Relaxed structures from a DFT study of the aqueous equilibrium [TiO2Cl(OH)]²⁻ + Cl⁻ + H2O + H⁺ ⇌ [TiOCl2(OH)2(H2O)]²⁻

They can include metastable forms and fragments. Learned potentials proposed many of the starting structures.

A dissolved species (2 Cl, 2 H, 3 O and 1 Ti atoms, charge -2, singlet), relaxed in B3LYP-D4 in a continuum of water:
8
pbc="F F F"
Ti 0.198 0.297 0.218
Cl -0.267 2.685 0.193
Cl 0.097 -2.21 -0.269
O 0.8 0.407 -1.611
O 1.467 0.24 1.308
O -1.51 -0.016 1.058
H 0.968 -0.452 -2.025
H -1.752 -0.951 1.129

A dissolved species (2 Cl, 2 O and 1 Ti atoms, charge -2, singlet), relaxed in B3LYP-D4 in a continuum of water:
5
pbc="F F F"
Ti 0.163 0.034 -0.015
Cl -1.626 1.574 -0.207
Cl -0.764 -2.098 0.437
O 1.19 0.504 1.271
O 1.038 -0.014 -1.485

A dissolved species with 12 outer waters (2 Cl, 26 H, 15 O and 1 Ti atoms, charge -2, singlet), relaxed in B3LYP-D4 in a continuum of water:
44
pbc="F F F"
Ti -0.025 -1.239 -0.646
Cl -1.016 1.006 -0.259
Cl 0.268 -3.509 -1.472
O 0.429 -0.643 -2.438
O 1.296 -1.091 0.367
O -1.571 -1.934 0.313
H 0.329 -1.313 -3.131
H -1.743 -2.877 0.169
O 3.299 0.759 0.118
H 2.776 1.588 0.023
H 2.611 0.071 0.29
O 3.037 0.19 -2.594
H 2.102 -0.139 -2.553
H 3.257 0.377 -1.649
O 4.489 -2.026 -3.338
H 5.227 -1.706 -3.876
H 3.991 -1.209 -3.084
O -4.094 -0.773 3.072
H -4.172 -0.718 2.09
H -3.197 -1.159 3.195
O -1.394 -1.582 3.032
H -1.125 -0.634 3.092
H -1.457 -1.738 2.055
O -0.793 1.137 2.99
H -1.685 1.462 3.26
H -0.799 1.191 2.015
O -3.972 -0.69 0.294
H -3.086 -1.144 0.261
H -3.777 0.221 0.026
O 1.345 -2.391 2.825
H 1.422 -1.952 1.948
H 0.409 -2.219 3.061
O 2.067 2.771 -3.153
H 2.537 1.912 -3.053
H 1.149 2.491 -3.377
O 1.625 2.954 -0.408
H 0.8 2.437 -0.324
H 1.788 2.982 -1.382
O -0.461 1.658 -3.56
H -1.057 2.048 -2.902
H -0.17 0.806 -3.14
O -3.398 1.801 3.688
H -3.525 1.946 4.637
H -3.733 0.881 3.519

A dissolved species with 12 outer waters (2 Cl, 26 H, 15 O and 1 Ti atoms, charge -2, singlet), relaxed in B3LYP-D4 in a continuum of water:
44
pbc="F F F"
Ti -0.726 -0.041 -1.233
Cl -1.383 2.187 -1.91
Cl -0.372 -2.522 -0.92
O 0.068 -0.269 -2.956
O 0.399 0.388 -0.018
O -2.47 -0.343 -0.588
H 0.569 -1.081 -3.159
H -2.714 -1.089 0.01
O -1.312 -1.907 3.104
H -0.928 -1.01 2.939
H -1.634 -1.877 4.018
O -0.281 0.574 2.525
H 0.527 0.779 3.019
H -0.001 0.511 1.564
O -2.167 2.567 2.552
H -1.472 1.865 2.598
H -2.558 2.589 3.438
O 2.277 1.383 -3.04
H 1.435 0.861 -3.066
H 2.205 1.9 -2.207
O 1.927 2.577 -0.5
H 1.346 1.804 -0.277
H 1.311 3.317 -0.609
O -3.971 1.523 0.699
H -3.353 1.928 1.351
H -3.397 0.911 0.167
O 2.753 -0.846 0.454
H 3.245 -0.219 1.005
H 1.874 -0.409 0.297
O 3.695 -0.797 -2.134
H 3.258 0.018 -2.49
H 3.414 -0.826 -1.186
O 6.427 -0.574 -2.275
H 5.44 -0.626 -2.217
H 6.643 0.319 -1.968
O -3.383 -2.202 1.281
H -4.108 -1.624 1.613
H -2.669 -2.123 1.955
O -5.37 -0.38 2.032
H -4.897 0.376 1.592
H -5.355 -0.171 2.978
O 1.853 -2.608 -3.191
H 2.564 -2.026 -2.831
H 1.289 -2.805 -2.416

A dissolved species with 12 outer waters (2 Cl, 28 H, 16 O and 1 Ti atoms, charge -2, singlet), relaxed in B3LYP-D4 in a continuum of water:
47
pbc="F F F"
Ti -0.27 0.439 0.8
Cl 0.576 -1.899 0.055
Cl 1.597 -0.238 3.221
O 1.311 1.158 -0.031
O -1.392 0.77 -0.378
O -0.543 1.859 2.055
O -1.62 -0.751 1.961
H 2.181 1.043 0.402
H 0.042 1.738 2.823
H -1.281 -1.325 2.695
H -2.232 -1.335 1.431
O 3.857 0.44 1.112
H 3.279 0.076 1.817
H 3.847 -0.23 0.392
O -3.169 -2.428 0.539
H -2.987 -2.112 -0.379
H -2.59 -3.201 0.685
O -1.056 -4.138 1.54
H -0.778 -5.049 1.359
H -0.457 -3.574 1.004
O 1.886 0.504 -2.578
H 1.62 0.743 -1.646
H 1.219 -0.153 -2.866
O -2.703 -1.111 -1.851
H -2.288 -0.374 -1.336
H -1.966 -1.413 -2.418
O -0.087 -1.537 -3.008
H 0.133 -1.806 -2.088
H 0.19 -2.285 -3.56
O -0.56 -2.455 3.792
H -0.579 -3.192 3.146
H 0.3 -1.999 3.662
O -3.134 2.261 2.719
H -2.18 2.112 2.488
H -3.542 1.389 2.613
O 3.534 -1.316 -1.084
H 3.163 -0.679 -1.732
H 2.726 -1.695 -0.685
O 0.915 3.673 -0.992
H 1.075 2.78 -0.592
H 1.082 3.533 -1.95
O -1.74 4.236 -0.608
H -0.779 4.046 -0.755
H -1.815 5.197 -0.689
O 1.39 2.955 -3.676
H 1.609 2.037 -3.371
H 2.217 3.305 -4.039

A dissolved species with 12 outer waters (2 Cl, 28 H, 16 O and 1 Ti atoms, charge -2, singlet), relaxed in B3LYP-D4 in a continuum of water:
47
pbc="F F F"
Ti 0.691 1.288 0.335
Cl 2.051 -0.183 -1.387
Cl 3.234 1.367 2.244
O 1.531 2.758 -0.449
O -0.789 1.231 -0.471
O 0.109 2.093 1.976
O 0.657 -0.572 1.345
H 2.499 2.899 -0.403
H 0.848 2.156 2.605
H 1.457 -1.136 1.512
H -0.046 -1.211 1.032
O 4.61 -0.826 0.491
H 4.018 -0.696 -0.275
H 4.324 -0.106 1.1
O -3.325 2.006 0.266
H -2.41 1.804 -0.044
H -3.883 1.356 -0.217
O -2.098 -0.872 -1.54
H -1.585 -1.025 -2.362
H -1.645 -0.085 -1.138
O -2.336 1.145 2.736
H -1.409 1.446 2.549
H -2.828 1.439 1.934
O -1.001 1.99 -3.155
H -0.927 1.821 -2.189
H -0.771 1.125 -3.542
O -2.776 -1.534 2.678
H -2.491 -1.903 3.528
H -2.571 -0.562 2.735
O 1.195 -3.248 -0.622
H 0.331 -3.103 -0.187
H 1.428 -2.362 -0.966
O -1.213 -2.329 0.587
H -1.619 -1.897 -0.205
H -1.824 -2.136 1.342
O 4.359 3.066 -0.105
H 4.815 2.456 -0.706
H 4.166 2.526 0.696
O -4.662 0.004 -1.216
H -5.03 0.361 -2.038
H -3.782 -0.369 -1.469
O 2.626 -2.435 1.677
H 3.423 -2 1.3
H 2.229 -2.912 0.916
O -0.212 -0.771 -3.597
H 0.565 -0.679 -3.006
H 0.065 -1.383 -4.296
